Relaxed structures: amorphous SiO2/HfO2 with an oxide layer of 75% Mo and 25% Sm

Each slab has the added oxide between SiO2 below and HfO2 above. Learned potentials melted, quenched and relaxed it. DFT then relaxed only its middle, for up to 12 steps.

A slab (Hf24Mo6O117Si24Sm2), relaxed in r2SCAN:
173
Lattice="10.5 0 0 0 10.5 0 0 0 30" pbc="T T F"
O 2.688 8.373 5.008
O 5.634 8.903 5.048
O 8.114 7.74 5.105
O 8.917 5.226 5.34
O 0.233 7.231 5.33
O 9.83 2.774 5.553
O 2.514 5.866 5.678
Si 4.132 8.754 5.71
O 1.936 1.716 5.829
O 7.098 3.295 5.757
Si 9.237 6.753 5.768
Si 1.753 7.309 5.856
Si 7.04 8.724 5.852
O 4.581 2.198 6.018
O 4.945 4.82 5.999
Si 8.638 3.799 6.054
O 7.721 10.191 6.071
O 3.812 10.216 6.318
O 10.269 0.332 6.424
Si 0.407 1.832 6.38
Si 5.612 3.394 6.422
Si 3.354 1.25 6.529
Si 3.883 5.871 6.573
O 4.424 7.41 6.598
Si 8.854 0.055 7.184
O 9.16 6.843 7.391
O 6.888 8.104 7.374
O 1.863 7.658 7.475
O 8.757 3.938 7.681
O 0.353 2.418 7.918
O 8.46 1.379 8.034
O 5.71 3.415 8.026
O 3.043 1.366 8.098
O 3.432 5.638 8.128
Si 8.254 7.881 8.245
O 9.001 9.326 8.228
Si 9.342 2.672 8.512
Si 2.546 6.866 8.753
Si 3.75 1.598 9.534
Si 5.518 3.864 9.546
O 3.496 7.918 9.485
O 5.138 0.737 9.595
O 5.643 5.409 9.642
O 7.872 7.436 9.741
O 4.098 3.124 9.957
O 1.575 6.332 9.988
O 9.249 2.848 10.103
O 6.636 3.198 10.507
Sm 5.238 7.273 10.542
Si 6.186 0.213 10.705
O 7.661 0.838 10.668
O 2.748 1.068 10.71
Si 7.953 2.415 11.011
O 6.118 9.203 11.027
O 9.855 6.497 11.175
Si 8.373 7.096 11.258
Si 0.919 6.876 11.365
O 1.079 8.508 11.563
O 7.285 6.142 11.928
Si 2.086 1.515 12.091
O 5.589 0.935 12.166
O 1.585 3.03 12.182
O 8.439 8.432 12.202
O 4.157 6.304 12.35
O 0.941 0.452 12.492
O 8.108 2.703 12.559
O 1.367 6.351 12.865
Si 1.024 9.406 12.898
O 9.947 4.475 13.203
O 3.235 1.389 13.328
Sm 7.625 4.62 13.507
O 5.545 3.214 13.632
Mo 5.005 1.606 13.658
Mo 0.9 3.774 13.829
Si 8.711 8.368 13.779
O 10.288 8.915 13.875
O 2.302 9.187 13.889
O 3.049 4.237 14.007
Mo 3.956 5.741 13.967
O 8.982 6.872 14.385
O 4.85 8.922 14.531
O 0.492 2.357 14.627
O 5.551 5.566 14.617
O 7.543 9.133 14.602
Hf 0.5 6.745 14.745
O 5.934 0.714 14.952
O 3.069 7.038 15.011
Si 3.315 8.686 15.048
O 1.003 4.968 15.31
Si 6.152 9.584 15.282
O 8.641 4.09 15.556
O 3.332 2.168 16.122
O 9.856 10.222 16.139
O 0.857 7.607 16.447
O 3.09 9.238 16.534
O 6.026 9.43 16.853
O 8.867 2.076 17.302
Mo 8.619 3.947 17.279
O 1.019 1.722 17.452
O 7.182 4.985 17.514
Mo 9.918 0.502 17.607
Mo 2.77 2.04 17.736
O 10.157 4.605 17.917
Hf 1.865 8.23 17.995
O 4.912 1.673 18.07
Hf 4.908 10.112 18.366
O 0.784 9.914 18.555
O 8.689 10.192 18.587
O 2.704 6.471 18.685
O 2.529 3.549 18.812
O 2.914 0.591 18.877
O 3.748 8.66 19.069
O 7.862 3.421 19.229
Hf 1.138 5.305 19.278
O 8.158 6.848 19.277
O 0.452 7.177 19.378
O 6.379 0.078 19.582
Hf 6.694 5.525 19.571
Hf 6.113 2.187 19.669
O 5.166 4.023 19.72
O 10.022 1.458 20.333
O 5.328 6.737 20.285
Hf 1.232 0.033 20.541
Hf 3.5 7.196 20.541
Hf 8.333 10.408 20.637
O 10.277 4.931 20.687
Hf 9.302 7.324 20.717
Hf 3.507 3.298 20.778
Hf 9.108 3.303 20.824
O 10.076 9.286 20.788
O 4.787 1.869 21.017
O 2.505 5.283 21.004
O 2.083 1.827 21.188
O 7.576 1.806 21.201
O 7.635 5.042 21.236
O 7.681 8.645 21.23
O 2.228 8.835 21.157
O 3.538 0.001 22.834
O 8.787 0.002 22.833
O 3.533 3.51 22.831
O 8.784 3.503 22.834
O 3.539 7.003 22.831
O 8.788 7.005 22.831
O 1.012 0.004 23.029
O 6.262 0.003 23.025
O 1.008 3.503 23.029
O 6.258 3.504 23.027
O 1.014 7.006 23.023
O 6.263 7.005 23.03
Hf 2.124 1.754 23.318
Hf 7.376 1.754 23.317
Hf 2.127 5.255 23.315
Hf 7.375 5.254 23.317
Hf 2.131 8.755 23.317
Hf 7.38 8.754 23.318
Hf 4.795 0.002 24.415
Hf 10.042 0.002 24.417
Hf 4.788 3.504 24.415
Hf 10.038 3.503 24.417
Hf 4.792 7.004 24.417
Hf 10.045 7.004 24.413
O 0.688 1.753 24.844
O 3.498 1.76 24.786
O 5.938 1.752 24.84
O 8.747 1.755 24.79
O 0.689 5.254 24.838
O 3.495 5.257 24.792
O 5.937 5.253 24.841
O 8.748 5.257 24.788
O 0.695 8.752 24.84
O 3.503 8.753 24.791
O 5.944 8.755 24.843
O 8.754 8.755 24.791

A slab (Hf24Mo6O117Si24Sm2), relaxed in r2SCAN:
173
Lattice="10.5 0 0 0 10.5 0 0 0 31" pbc="T T F"
O 8.064 9.692 5.477
O 6.904 7.275 5.718
O 8.141 2.042 5.918
O 1.685 6.778 5.988
O 9.667 7.594 5.992
O 1.143 9.414 5.982
O 4.306 6.373 6.114
Si 8.178 8.204 6.182
O 1.596 1.596 6.296
O 2.412 4.269 6.356
Si 8.206 0.493 6.472
Si 0.683 7.931 6.516
Si 2.838 5.842 6.642
O 10.346 3.455 6.671
Si 5.647 7.048 6.77
Si 0.858 0.258 6.864
Si 1.409 3.101 6.929
O 9.749 0.4 6.986
Si 8.802 3.103 6.995
O 8.108 4.556 7.17
O 5.395 8.51 7.5
O 6.993 0.261 7.567
O 7.948 8.412 7.803
O 6.148 6.028 7.919
O 0.767 7.976 8.146
O 2.857 6.079 8.236
Si 6.639 9.309 8.235
O 8.52 2.298 8.391
O 1.36 10.481 8.387
O 1.627 2.932 8.516
Si 7.375 5.182 8.487
Si 0.899 9.18 9.237
O 3.804 1.412 9.278
O 6.852 3.969 9.421
O 8.248 6.163 9.467
Si 2.782 2.533 9.635
Si 7.648 2.581 9.715
Si 3.3 5.57 9.692
O 6.322 9.394 9.813
O 3.475 4.012 9.87
O 4.752 6.156 10.123
O 10.059 9.566 10.067
O 6.668 1.424 10.227
O 2.052 8.834 10.335
O 2.252 6.274 10.742
Si 6.605 0.005 10.955
O 8.647 2.813 10.985
Si 8.09 6.557 11.018
O 2.001 2.351 11.095
O 6.668 7.067 11.545
O 9.198 7.644 11.528
Si 2.487 7.752 11.462
Si 9.412 9.288 11.501
Si 5.109 6.598 11.62
O 8.017 10.076 11.634
O 8.582 5.259 11.865
O 4.086 7.838 11.926
O 5.595 0.037 12.26
Si 8.249 3.704 12.261
Si 2.317 2.975 12.543
O 6.718 3.461 12.695
O 4.979 5.413 12.716
O 1.539 7.728 12.726
O 10.266 9.711 12.803
O 3.949 2.936 12.854
O 1.764 4.44 12.853
Sm 0.313 5.995 12.925
O 9.457 3.535 13.344
Si 5.211 3.898 13.289
O 1.341 2.064 13.579
Mo 5.241 9.788 13.938
O 6.119 8.194 14.044
Si 10.381 2.453 14.144
O 3.592 9.625 14.116
O 8.65 6.458 14.203
O 9.42 1.174 14.319
Si 9.858 10.117 14.316
O 8.553 9.192 14.667
O 5.34 3.8 14.877
Mo 7.685 7.569 15.049
O 0.728 5.981 15.216
O 5.804 0.081 15.426
O 0.511 9.964 15.431
O 0.056 3.189 15.607
O 6.406 6.465 15.885
Mo 0.937 4.641 16.295
O 2.63 4.234 16.477
O 8.31 7.567 16.811
Sm 4.696 3.471 16.873
O 8.036 0.016 16.99
O 2.796 10.345 17.027
Mo 1.115 10.214 17.215
Mo 6.454 10.426 17.538
O 8.188 4.946 17.599
Mo 7.159 6.257 17.649
O 5.823 8.752 17.718
O 0.412 1.267 17.758
O 5.552 1.53 17.763
O 0.291 5.112 17.82
O 5.557 5.245 17.893
O 0.538 8.659 17.87
O 6.838 6.853 19.442
O 6.809 10.463 19.433
O 4.15 3.334 19.464
O 9.432 3.301 19.641
O 9.444 6.815 19.632
O 1.521 10.317 19.575
O 1.407 3.32 19.653
O 1.447 6.771 19.747
O 4.296 6.823 19.723
O 4.308 10.333 19.69
O 9.49 10.277 19.682
O 6.625 3.333 19.775
Hf 0.112 1.589 19.88
Hf 0.148 8.508 19.937
Hf 5.336 1.65 19.995
Hf 5.308 5.008 20.014
Hf 0.124 5.054 19.963
Hf 5.278 8.566 19.952
Hf 2.703 3.313 21.143
Hf 2.772 10.337 21.143
Hf 8.072 3.304 21.162
Hf 2.782 6.811 21.186
Hf 8.099 6.82 21.188
Hf 8.11 10.318 21.165
O 3.88 1.63 21.393
O 9.156 1.559 21.418
O 3.86 5.007 21.415
O 9.148 5.067 21.433
O 3.877 8.586 21.421
O 9.158 8.549 21.47
O 6.614 8.582 21.48
O 1.351 1.543 21.576
O 6.615 1.475 21.59
O 1.349 5.031 21.633
O 6.607 5.203 21.584
O 1.377 8.608 21.601
O 2.499 3.324 23.278
O 7.755 3.321 23.286
O 2.504 6.82 23.278
O 7.755 6.814 23.283
O 2.499 10.317 23.277
O 7.749 10.323 23.285
O 5.225 3.32 23.471
O 10.475 3.324 23.482
O 5.227 6.82 23.48
O 10.476 6.823 23.475
O 5.223 10.323 23.48
O 10.469 10.32 23.47
Hf 1.085 1.57 23.758
Hf 6.34 1.572 23.769
Hf 1.09 5.074 23.763
Hf 6.342 5.069 23.766
Hf 1.089 8.574 23.76
Hf 6.337 8.571 23.766
Hf 3.752 3.319 24.862
Hf 9.003 3.321 24.873
Hf 3.751 6.819 24.866
Hf 9.005 6.82 24.868
Hf 3.749 10.32 24.865
Hf 9.003 10.319 24.867
O 2.452 1.57 25.231
O 7.705 1.574 25.245
O 2.454 5.075 25.241
O 7.706 5.07 25.244
O 2.456 8.572 25.235
O 7.708 8.57 25.236
O 4.894 1.575 25.29
O 10.147 1.566 25.286
O 4.896 5.066 25.285
O 10.149 5.075 25.291
O 4.897 8.569 25.291
O 10.15 8.573 25.288

A slab (Hf24Mo6O117Si24Sm2), relaxed in r2SCAN:
173
Lattice="10.5 0 0 0 10.5 0 0 0 31" pbc="T T F"
O 3.106 8.949 5.434
O 0.48 10.253 5.463
O 5.95 8.423 5.585
O 4.925 0.256 5.914
O 8.492 9.428 6.022
Si 4.584 9.181 6.112
O 8.967 1.576 6.163
Si 1.683 9.349 6.157
Si 9.61 0.079 6.341
O 7.892 6.78 6.26
Si 7.364 8.308 6.429
O 0.907 7.991 6.55
O 6.48 2.259 6.678
O 8.209 4.13 6.853
O 10.202 5.732 6.973
Si 5.309 1.259 7.119
Si 8.014 2.541 7.085
Si 8.597 5.654 7.204
O 3.987 2.076 7.487
O 2.145 10.183 7.469
Si 0.682 6.831 7.629
O 4.511 8.769 7.706
O 10.131 0.107 7.899
O 2.105 6.207 8
O 7.072 8.589 8.012
O 5.833 0.377 8.381
O 1.533 2.036 8.447
Si 1.116 0.447 8.462
O 8.243 2.182 8.657
Si 3.064 2.583 8.685
Si 5.747 9.278 8.651
O 3.358 4.165 8.753
O 8.265 6.064 8.754
O 0.012 7.313 9.033
Si 2.675 5.5 9.32
Si 9.174 6.898 9.828
O 1.391 10.322 9.908
O 3.592 1.989 10.092
O 3.545 6.523 10.213
O 5.554 8.833 10.171
Si 8.325 2.123 10.258
O 1.518 4.909 10.337
O 8.699 8.269 10.539
O 9.496 1.052 10.561
O 8.765 3.57 10.822
O 6.999 1.672 11.098
O 9.418 5.977 11.121
Si 1.718 9.958 11.431
O 2.091 8.392 11.505
Si 3.413 1.967 11.692
Si 3.111 7.154 11.665
Si 5.614 8.703 11.79
Si 1.702 4.606 11.926
Si 9.277 4.606 11.925
O 2.808 0.5 12.032
Si 9.613 0.597 12.118
Si 8.435 8.461 12.141
O 2.473 3.205 12.188
O 4.415 7.781 12.347
O 6.913 7.932 12.341
O 5.569 10.208 12.335
Si 6.142 1.213 12.41
O 4.826 2.163 12.429
O 8.371 10.078 12.389
O 0.416 10.167 12.352
O 2.473 5.918 12.523
O 0.247 4.395 12.62
O 9.651 1.918 12.992
O 8.212 4.736 13.162
O 9.367 7.847 13.283
O 6.868 1.402 13.854
Sm 0.012 2.113 14.965
Mo 7.798 4.85 14.971
O 9.045 0.313 15.074
O 2.001 0.913 15.111
Si 7.449 0.633 15.154
O 6.163 4.581 15.193
Sm 9.141 8.506 15.31
O 6.913 9.554 15.347
O 8.2 6.431 15.637
O 4.433 10.041 15.553
O 8.756 3.573 15.832
Mo 3.261 0.703 16.34
O 7.042 1.416 16.503
O 4.084 2.15 16.458
O 1.277 3.277 16.772
O 0.422 8.285 16.766
O 5.518 7.62 16.854
Mo 5.718 9.269 16.898
O 2.863 6.955 17.067
O 9.896 1.558 17.18
O 1.936 0.777 17.78
Hf 8.137 2.457 17.848
Mo 1.433 7.317 17.869
O 7.11 9.527 18.009
O 4.28 10.007 17.982
Mo 0.856 2.267 18.118
O 0.576 5.824 18.234
O 7.248 4.099 18.402
O 3.965 4.294 18.631
O 9.819 3.432 18.945
O 8.097 1.314 19.503
O 1.761 3.104 19.508
O 1.792 8.31 19.455
O 0.024 1.133 19.725
O 5.708 0.783 19.998
O 5.563 6.038 19.997
O 5.727 8.722 19.994
O 9.279 8.968 19.976
Hf 0.415 4.758 20.136
O 2.342 5.759 20.125
O 9.14 5.89 20.139
Hf 7.413 9.896 20.067
Hf 4.162 10.053 20.148
Mo 4.059 4.784 20.222
Hf 7.325 4.818 20.211
O 2.366 0.386 20.278
Hf 0.6 9.835 20.331
O 5.61 3.698 20.673
Hf 9.292 1.91 21.253
O 7.856 3.285 21.412
O 3.345 3.534 21.406
Hf 2.045 2.018 21.459
Hf 9.191 7.401 21.538
O 3.775 8.554 21.515
Hf 5.943 1.976 21.569
O 0.334 3.239 21.57
Hf 2.222 7.23 21.574
Hf 5.69 7.412 21.552
O 7.487 8.525 21.69
O 0.547 8.444 21.807
O 7.569 0.686 21.923
O 0.486 5.946 21.924
O 0.406 0.616 22.033
O 4.123 0.902 21.954
O 4.011 6.064 22.019
O 7.365 6.058 21.981
O 2.228 1.889 23.633
O 5.729 1.889 23.636
O 9.23 1.89 23.636
O 2.231 7.141 23.642
O 5.73 7.137 23.639
O 9.233 7.141 23.638
O 2.233 4.613 23.831
O 5.732 4.61 23.833
O 9.233 4.614 23.836
O 2.233 9.862 23.834
O 5.733 9.86 23.83
O 9.231 9.862 23.832
Hf 0.481 0.476 24.117
Hf 3.983 0.475 24.116
Hf 7.483 0.476 24.119
Hf 0.482 5.729 24.123
Hf 3.983 5.727 24.121
Hf 7.482 5.725 24.121
Hf 2.232 3.138 25.218
Hf 5.731 3.138 25.222
Hf 9.232 3.138 25.222
Hf 2.231 8.391 25.226
Hf 5.732 8.389 25.223
Hf 9.231 8.39 25.223
O 0.481 1.843 25.589
O 3.982 1.843 25.587
O 7.483 1.842 25.593
O 0.485 4.284 25.646
O 3.982 4.284 25.646
O 7.481 4.284 25.648
O 0.481 7.095 25.597
O 3.983 7.093 25.595
O 7.482 7.094 25.592
O 0.481 9.537 25.646
O 3.983 9.536 25.647
O 7.48 9.535 25.647

A slab (Hf24Mo6O117Si24Sm2), relaxed in r2SCAN:
173
Lattice="10.5 0 0 0 10.5 0 0 0 31" pbc="T T F"
O 5.563 3.87 5.379
O 8.309 4.967 5.393
O 2.836 3.386 5.613
O 0.028 6.51 5.652
O 0.514 9.245 5.768
O 0.252 3.848 5.876
O 1.137 1.319 6.071
Si 7.028 4.199 6.081
Si 9.777 5.136 6.115
O 6.629 0.207 6.273
O 9.182 0.542 6.292
O 7.637 2.713 6.289
Si 1.472 2.885 6.349
Si 4.324 3.213 6.255
O 4.456 1.588 6.384
O 4.326 9.26 6.432
Si 0.607 7.782 6.482
Si 0.201 0.11 6.603
Si 5.103 0.162 6.825
Si 7.81 1.194 6.789
O 2.194 7.564 6.801
O 6.644 5.121 7.376
Si 3.623 8.075 7.371
O 4.559 6.758 7.585
O 4.365 4.037 7.677
O 9.522 5.233 7.702
O 10.154 7.907 7.806
O 1.792 2.909 7.941
Si 5.218 5.362 8.144
O 0.399 10.289 8.225
O 5.194 0.178 8.433
O 7.838 1.337 8.39
O 3.38 8.829 8.797
Si 10.381 8.952 9.038
Si 8.955 5.546 9.205
Si 1.81 3.774 9.346
O 1.869 5.444 9.257
O 7.793 6.679 9.375
Si 4.676 9.541 9.502
O 5.407 5.691 9.678
O 9.024 9.584 9.685
Si 8.302 0.571 9.772
O 8.497 4.097 9.791
O 5.785 8.378 9.844
O 0.951 8.157 9.974
O 3.113 3.256 10.157
Si 6.393 6.908 10.166
O 0.525 3.447 10.284
O 10.098 6.05 10.258
Si 1.141 6.542 10.283
O 9.274 1.62 10.527
Si 9.487 3.206 10.739
O 7.035 0.352 10.76
O 4.077 10.223 10.811
Si 3.672 3.32 11.668
O 5.089 4.095 11.703
O 2.009 6.511 11.666
O 6.461 6.551 11.741
Si 4.18 0.303 12.293
O 3.792 1.853 12.299
O 9.143 3.621 12.28
Si 7.048 0.621 12.381
Si 5.698 5.348 12.542
O 6.952 2.231 12.599
O 2.634 4.15 12.61
O 5.626 0.015 12.918
Si 2.735 5.737 12.905
O 8.295 0.03 13.155
O 4.334 6.063 13.153
O 3.075 10.036 13.22
Si 7.858 3.383 13.285
O 6.874 4.693 13.471
O 0.645 8.639 13.731
O 1.942 6.137 14.262
Mo 1.813 9.592 14.471
O 8.418 2.852 14.714
O 0.962 0.484 15.084
Sm 9.073 0.566 15.095
O 2.643 8.647 15.798
Mo 2.14 5.843 16.111
O 9.415 8.921 16.125
O 7.214 10.267 16.128
O 2.258 4.187 16.299
O 6.05 7.961 16.34
O 9.223 4.83 16.393
O 6.447 3.073 16.626
O 3.728 6.526 16.582
O 4.57 10.218 16.722
Mo 8.178 3.413 16.775
Mo 4.39 8.475 16.809
Mo 7.89 8.628 16.926
O 0.818 6.468 17.12
O 8.803 1.795 17.154
O 8.232 7.049 17.698
Sm 6.247 1.027 17.872
Hf 9.79 5.558 18.398
O 8.117 4.082 18.503
O 4.244 8.342 18.506
O 7.742 9.527 18.488
O 4.557 2.788 18.748
O 0.657 4.199 18.65
O 6.717 1.819 19.924
O 10.046 7.137 19.859
O 3.054 4.813 20.081
O 9.566 2.191 20.234
O 5.919 9.926 20.226
O 2.492 2.387 20.337
Mo 4.222 3.462 20.29
O 2.562 7.428 20.322
O 6.031 7.407 20.295
O 2.532 9.952 20.303
O 5.946 4.404 20.418
O 9.448 4.753 20.396
O 9.594 9.719 20.429
Hf 0.707 3.377 20.461
Hf 7.678 8.745 20.482
Hf 7.858 3.364 20.61
Hf 0.885 8.611 20.667
Hf 4.28 8.615 20.664
O 4.477 2.065 21.619
Hf 6.15 0.833 21.719
Hf 9.59 0.791 21.773
Hf 2.552 0.856 21.752
Hf 2.643 6.044 21.812
Hf 6.055 5.999 21.787
Hf 9.634 6.135 21.818
O 7.966 7.231 21.817
O 0.781 1.895 22.034
O 7.85 1.98 22.148
O 0.941 4.693 22.083
O 4.338 7.229 22.139
O 0.816 7.264 22.162
O 7.714 9.919 22.157
O 4.319 10.029 22.23
O 4.283 4.708 22.264
O 7.776 4.721 22.256
O 0.87 9.935 22.257
O 2.572 0.602 23.894
O 6.077 0.599 23.893
O 9.576 0.603 23.894
O 2.581 5.852 23.907
O 6.08 5.851 23.907
O 9.583 5.856 23.913
O 2.576 3.325 24.098
O 6.079 3.324 24.096
O 9.579 3.328 24.102
O 2.581 8.572 24.091
O 6.079 8.57 24.091
O 9.58 8.575 24.099
Hf 0.829 4.443 24.395
Hf 4.329 4.44 24.387
Hf 7.829 4.442 24.392
Hf 0.831 9.69 24.375
Hf 4.33 9.688 24.373
Hf 7.828 9.688 24.377
Hf 2.576 1.85 25.482
Hf 6.077 1.85 25.48
Hf 9.576 1.85 25.483
Hf 2.582 7.106 25.489
Hf 6.08 7.104 25.49
Hf 9.582 7.107 25.495
O 4.327 0.557 25.845
O 7.826 0.555 25.85
O 0.824 0.555 25.85
O 0.827 2.997 25.916
O 4.327 2.998 25.911
O 7.826 2.997 25.915
O 0.837 5.809 25.87
O 4.332 5.809 25.862
O 7.83 5.809 25.867
O 0.834 8.253 25.909
O 4.33 8.254 25.91
O 7.828 8.252 25.911

A slab (Hf24Mo6O117Si24Sm2), relaxed in r2SCAN:
173
Lattice="10.5 0 0 0 10.5 0 0 0 31" pbc="T T F"
O 8.124 0.929 5.477
O 7.974 6.078 5.621
O 0.269 1.223 5.749
O 9.106 3.44 5.678
O 7.489 8.835 5.694
O 5.513 0.102 5.791
Si 9.298 1.867 6.116
Si 7.098 10.354 6.139
O 2.879 0.58 6.29
O 4.642 2.486 6.382
Si 8.251 4.642 6.4
O 5.643 7.14 6.415
Si 7.268 7.373 6.375
O 6.774 4.021 6.6
O 4.247 4.987 6.637
O 1.047 9.253 6.554
Si 1.318 0.357 6.67
Si 4.408 0.924 6.674
O 2.831 7.26 6.734
Si 5.257 3.793 7.069
Si 4.265 6.544 7.057
Si 1.547 7.996 7.46
O 9.171 1.807 7.736
O 0.276 7.023 7.743
O 7.22 0.104 7.751
O 9.016 5.047 7.789
O 8.074 7.434 7.808
O 1.049 0.831 8.207
O 4.71 0.629 8.264
Si 9.333 6.546 8.363
O 5.75 8.758 8.568
O 5.366 3.629 8.681
O 4.401 6.579 8.679
Si 6.03 10.327 8.805
Si 10.263 1.562 8.888
O 2.059 8.61 8.868
O 2.837 3.448 9.241
O 0.209 3.071 9.301
Si 5.124 7.68 9.581
Si 4.314 3.578 9.867
O 9.35 6.564 9.996
Si 1.492 3.503 10.134
O 9.776 0.781 10.216
O 6.407 0.128 10.343
Si 2.495 8.742 10.408
O 6.284 7.113 10.521
O 1.387 5.028 10.62
O 4.063 8.391 10.56
O 4.609 2.301 10.824
O 4.412 4.891 10.817
O 2.356 10.273 10.891
O 1.696 2.422 11.327
O 1.718 7.646 11.305
Si 9.024 6.144 11.566
O 8.217 4.791 11.751
Si 1.475 6.123 11.804
Si 1.962 0.942 11.937
Si 9.601 0.872 11.856
Si 6.721 10.405 11.92
Si 6.472 7.404 12.104
O 8.312 10.398 12.193
O 8.069 7.27 12.325
Si 4.612 2.095 12.421
O 9.242 2.284 12.437
Si 4.32 5.16 12.403
O 10.466 6.145 12.414
O 0.542 0.42 12.545
O 6.122 8.983 12.453
O 6 1.216 12.728
O 2.782 5.653 12.734
O 5.413 6.317 12.817
O 3.297 1.242 12.879
O 4.735 3.647 13.053
Sm 7.824 3.495 13.456
O 7.478 5.56 14.557
O 6.148 7.869 15.225
O 9.308 3.732 15.31
O 6.495 3.11 15.453
O 8.682 8.945 15.7
O 3.871 9.421 15.787
Mo 6.801 6.398 15.892
O 0.937 8.696 15.98
O 1.33 3.646 16.381
O 0.023 6.239 16.422
Sm 6.178 9.749 16.538
Mo 10.321 4.355 16.596
Mo 9.762 7.992 16.638
Mo 2.643 8.61 16.701
O 5.517 5.503 16.764
O 4.968 1.251 16.932
Mo 6.35 2.332 17.014
O 8.142 6.786 17.016
O 3.108 6.931 16.957
O 7.584 1.075 17.081
O 9.645 3.863 18.18
O 9.765 8.651 18.222
Hf 4.236 5.753 18.341
O 6.008 8.595 18.278
O 2.606 9.302 18.281
O 6.249 3.443 18.44
O 3.038 4.316 18.535
O 3.887 7.179 19.751
O 0.881 2.323 19.987
O 5.168 5.069 20.017
O 7.768 2.355 20.109
O 0.938 7.568 20.118
O 8.038 7.563 20.103
O 7.983 10.092 20.098
O 4.603 2.583 20.242
O 7.845 4.747 20.223
O 0.857 4.814 20.212
Hf 6.357 8.839 20.217
O 4.462 9.932 20.249
O 0.918 10.05 20.211
Hf 2.48 3.503 20.277
Hf 9.679 3.578 20.327
Hf 2.62 8.798 20.434
Mo 6.281 3.452 20.53
Hf 9.725 8.739 20.451
Hf 4.437 0.891 21.641
Hf 7.963 0.886 21.648
Hf 0.919 0.956 21.602
Hf 0.943 6.22 21.642
Hf 4.401 6.203 21.619
Hf 7.939 6.208 21.617
O 2.694 2.01 21.733
O 6.083 7.325 21.653
O 9.657 2.082 21.768
O 6.229 2.149 21.947
O 2.808 4.767 21.923
O 9.704 7.322 21.941
O 2.721 7.365 21.959
O 6.197 4.681 22.099
O 9.649 4.801 22.056
O 9.65 10.046 22.091
O 2.7 10.054 22.1
O 6.249 10.102 22.066
O 0.948 0.669 23.747
O 4.448 0.676 23.744
O 7.948 0.676 23.746
O 4.449 5.928 23.748
O 0.952 5.919 23.751
O 7.948 5.929 23.751
O 0.95 3.393 23.941
O 4.449 3.401 23.944
O 7.952 3.403 23.939
O 0.949 8.643 23.932
O 4.45 8.65 23.946
O 7.948 8.65 23.944
Hf 2.699 4.515 24.233
Hf 6.2 4.519 24.229
Hf 9.703 4.517 24.232
Hf 2.698 9.763 24.225
Hf 6.198 9.767 24.231
Hf 9.7 9.766 24.226
Hf 0.948 1.926 25.332
Hf 4.448 1.928 25.329
Hf 7.949 1.932 25.328
Hf 0.949 7.181 25.33
Hf 4.448 7.178 25.335
Hf 7.948 7.182 25.335
O 2.697 0.633 25.697
O 6.196 0.638 25.7
O 9.698 0.636 25.699
O 2.702 5.886 25.705
O 6.197 5.888 25.703
O 9.699 5.888 25.704
O 2.697 3.075 25.762
O 6.201 3.079 25.754
O 9.699 3.078 25.759
O 2.694 8.328 25.756
O 6.199 8.33 25.763
O 9.703 8.33 25.755
